Relaxed surfaces of AuBi3 (R-3m)

Miller indices refer to the conventional cell with roughly a = 4.4 Å, c = 20.6 Å. A slab's termination, or an adsorbate's site, needn't be the most stable one. Unless it was free, the lattice is the bulk crystal's, which may come from another functional.

A (10-14) slab (6 Au and 18 Bi atoms), relaxed in r2SCAN+rVV10:
24
Lattice="4.3794 0 0 0 8.618 0 0 0 30.1274" pbc="T T F"
Bi 2.19 2.147 7.309
Bi 0 4.574 7.286
Au 2.19 6.459 7.507
Bi 0 8.367 7.547
Au 0 0.031 10.334
Bi 0 4.391 10.333
Bi 2.19 2.005 10.424
Bi 2.19 6.739 10.522
Bi 0 0.229 13.175
Au 2.19 2.168 13.489
Bi 2.19 6.458 13.636
Bi 0 4.094 13.757
Bi 2.19 2.582 16.37
Bi 0 0.219 16.491
Au 0 4.508 16.638
Bi 2.19 6.448 16.952
Bi 0 8.555 19.605
Bi 0 4.671 19.704
Bi 2.19 2.286 19.794
Au 2.19 6.646 19.794
Au 0 0.218 22.621
Bi 2.19 6.927 22.58
Bi 2.19 2.102 22.842
Bi 0 4.53 22.818

A (10-11) slab (10 Au and 30 Bi atoms), relaxed in r2SCAN+rVV10 with the first 18 atoms held:
40
Lattice="7.4224 0 0 2.584 8.369 0 0 0 33.1196" pbc="T T F"
Au 1.292 1.893 12.828
Au 2.584 6.077 12.828
Bi 3.544 3.489 13.808
Bi 4.836 7.674 13.808
Bi 5.003 0.747 14.694
Bi 6.295 4.931 14.694
Bi 7.755 2.189 15.579
Bi 9.047 6.374 15.579
Au 2.584 3.786 16.56
Au 3.876 7.97 16.56
Bi 3.544 1.198 17.54
Bi 4.836 5.382 17.54
Bi 6.295 2.64 18.426
Bi 7.587 6.824 18.426
Bi 1.624 4.082 19.311
Bi 2.916 8.266 19.311
Au 2.584 1.494 20.292
Au 3.876 5.678 20.292
Bi 5.625 5.132 7.594
Bi 6.584 2.242 8.198
Bi 8.011 7.028 8.208
Au 8.348 4.323 8.916
Au 3.035 8.235 9.335
Bi 3.431 5.515 9.879
Bi 2.16 1.953 10.108
Bi 5.183 2.898 10.838
Bi 6.358 7.297 10.772
Bi 7.676 4.614 11.945
Bi 6.411 0.248 11.983
Bi 6.179 7.323 21.136
Bi 4.915 2.957 21.175
Bi 6.232 0.274 22.347
Bi 7.407 4.673 22.282
Bi 3.008 5.618 23.011
Bi 1.737 2.056 23.241
Au 4.717 7.705 23.784
Au 4.242 3.248 24.203
Bi 4.579 0.543 24.912
Bi 6.006 5.329 24.922
Bi 6.965 2.439 25.526

A (10-17) slab (14 Au and 42 Bi atoms), relaxed in r2SCAN+rVV10 with the first 26 atoms held:
56
Lattice="4.3794 0 0 0 22.54 0 0 0 30.899" pbc="T T F"
Bi 2.19 4.244 11.927
Bi 0 15.514 11.927
Au 0 2.336 12.305
Au 2.19 13.606 12.305
Bi 2.19 0.427 12.684
Bi 0 11.697 12.684
Bi 2.19 9.46 13.479
Bi 0 20.73 13.479
Bi 0 7.222 14.275
Bi 2.19 18.492 14.275
Au 2.19 5.314 14.654
Au 0 16.584 14.654
Bi 0 3.405 15.032
Bi 2.19 14.675 15.032
Bi 2.19 1.168 15.828
Bi 0 12.438 15.828
Bi 2.19 10.2 16.624
Bi 0 21.47 16.624
Au 0 8.292 17.002
Au 2.19 19.562 17.002
Bi 2.19 6.383 17.381
Bi 0 17.653 17.381
Bi 0 4.146 18.176
Bi 2.19 15.416 18.176
Bi 2.19 1.908 18.972
Bi 0 13.178 18.972
Bi 0 9.484 7.349
Bi 2.19 16.574 7.517
Au 2.19 7.782 7.681
Bi 0 14.33 7.874
Bi 0 5.987 7.964
Bi 2.19 3.631 8.793
Au 0 16.795 9.35
Bi 0 1.508 9.612
Bi 2.19 12.566 9.707
Au 0 10.663 9.92
Au 2.19 22.125 9.9
Bi 0 20.329 10.336
Bi 2.19 8.837 10.432
Bi 2.19 17.921 10.834
Bi 0 6.456 11.051
Au 2.19 11.303 19.318
Au 0 0.029 19.355
Bi 2.19 20.689 19.729
Bi 0 9.365 19.805
Bi 2.19 7.146 20.448
Bi 0 18.349 20.659
Bi 2.19 16.094 21.201
Bi 0 4.856 21.254
Au 2.19 3.056 21.617
Au 0 14.244 21.656
Bi 0 1.289 21.918
Bi 2.19 12.125 22.049
Bi 0 10.077 22.783
Bi 2.19 21.211 22.862
Bi 0 19.243 23.554

A (02-21) slab (7 Au and 21 Bi atoms), relaxed in r2SCAN+rVV10 with the first 10 atoms held:
28
Lattice="4.3794 0 0 -2.1897 14.014 0 0 0 27.1841" pbc="T T F"
Bi 2.19 5.135 11.503
Bi 2.19 10.083 11.952
Bi 0 1.017 12.4
Au 0 6.494 12.896
Bi 0 11.971 13.392
Bi 2.19 2.905 13.84
Bi 2.19 7.853 14.288
Au 2.19 13.33 14.784
Bi 0 4.793 15.281
Bi 0 9.741 15.729
Bi 0.003 5.629 7.566
Bi 0.008 9.884 7.834
Bi 2.191 1.574 8.092
Au 2.194 6.628 8.959
Bi 2.197 11.485 9.185
Au 0.001 0.276 9.376
Bi -0.003 3.323 9.587
Bi 0.004 7.948 10.226
Au 0.001 13.761 10.996
Bi 2.193 0.708 16.019
Au 2.189 5.973 16.743
Bi 2.186 12.225 17.498
Bi 0.003 2.548 17.903
Bi 2.191 9.078 17.922
Bi 0 6.687 18.494
Au -0.003 13.482 18.768
Bi 2.194 4.341 19.243
Bi -0.003 0.509 20.141
